Relaxed surfaces of TiO2 (P42/mnm)

Miller indices refer to the conventional cell with roughly a = 4.6 Å, c = 2.9 Å. A slab's termination, or an adsorbate's site, needn't be the most stable one. Unless it was free, the lattice is the bulk crystal's, which may come from another functional.

A (100) slab with H added as an adsorbate (1 H, 16 O and 8 Ti atoms, net moment 1 μB), relaxed in RPBE with the first 14 atoms held:
25
Lattice="2.9797 4.688 0 -2.9797 4.688 0 0 0 23.5514" pbc="T T F"
O 0 3.011 6.016
O 0 7.699 6.016
Ti -1.49 2.548 7.018
Ti 1.49 2.548 7.018
O 0 1.321 7.831
O 0 6.009 7.831
O -1.49 3.747 8.41
O 1.49 3.747 8.41
Ti 0 0.176 9.282
Ti 0 4.864 9.282
O -1.49 5.605 10.206
O 1.49 5.605 10.206
O 0 3.261 10.846
O 0 7.949 10.846
Ti -1.489 2.403 11.644
Ti 1.491 2.495 11.749
O 0.014 1.384 12.65
O -0.014 6.073 12.652
O -1.489 3.636 13.214
O 1.489 3.684 13.257
Ti -2.892 4.781 13.939
Ti -0.088 4.783 13.941
O -1.491 5.286 15.081
O 1.49 5.222 15.201
H 1.49 5.88 15.912

A (100) slab with H added as an adsorbate (1 H, 16 O and 8 Ti atoms, net moment 1 μB), relaxed in RPBE with the first 14 atoms held:
25
Lattice="2.9797 4.688 0 -2.9797 4.688 0 0 0 23.5514" pbc="T T F"
O 0 3.011 6.016
O 0 7.699 6.016
Ti -1.49 2.548 7.018
Ti 1.49 2.548 7.018
O 0 1.321 7.831
O 0 6.009 7.831
O -1.49 3.747 8.41
O 1.49 3.747 8.41
Ti 0 0.176 9.282
Ti 0 4.864 9.282
O -1.49 5.605 10.206
O 1.49 5.605 10.206
O 0 3.261 10.846
O 0 7.949 10.846
Ti 1.49 2.377 11.548
Ti -1.49 2.471 11.778
O -0.035 1.341 12.614
O 0.035 6.03 12.614
O 1.49 3.456 13.363
O -1.49 3.68 13.377
H 1.491 2.733 14.035
Ti 0.046 0.233 14.053
Ti -0.046 4.921 14.053
O -1.49 5.677 14.958
O 1.49 5.263 15.058

A (100) slab (16 O and 8 Ti atoms), relaxed in RPBE with the first 14 atoms held:
24
Lattice="2.9797 4.688 0 -2.9797 4.688 0 0 0 23.5514" pbc="T T F"
O 0 3.011 6.016
O 0 7.699 6.016
Ti -1.49 2.548 7.018
Ti 1.49 2.548 7.018
O 0 1.321 7.831
O 0 6.009 7.831
O -1.49 3.747 8.41
O 1.49 3.747 8.41
Ti 0 0.176 9.282
Ti 0 4.864 9.282
O -1.49 5.605 10.206
O 1.49 5.605 10.206
O 0 3.261 10.846
O 0 7.949 10.846
Ti -1.49 2.522 11.766
Ti 1.49 2.518 11.77
O -0.002 1.401 12.641
O -0.002 6.089 12.641
O -1.492 3.664 13.22
O 1.488 3.664 13.218
Ti -0.002 0.203 14.031
Ti -0.003 4.891 14.031
O -1.493 5.356 15.034
O 1.487 5.353 15.034
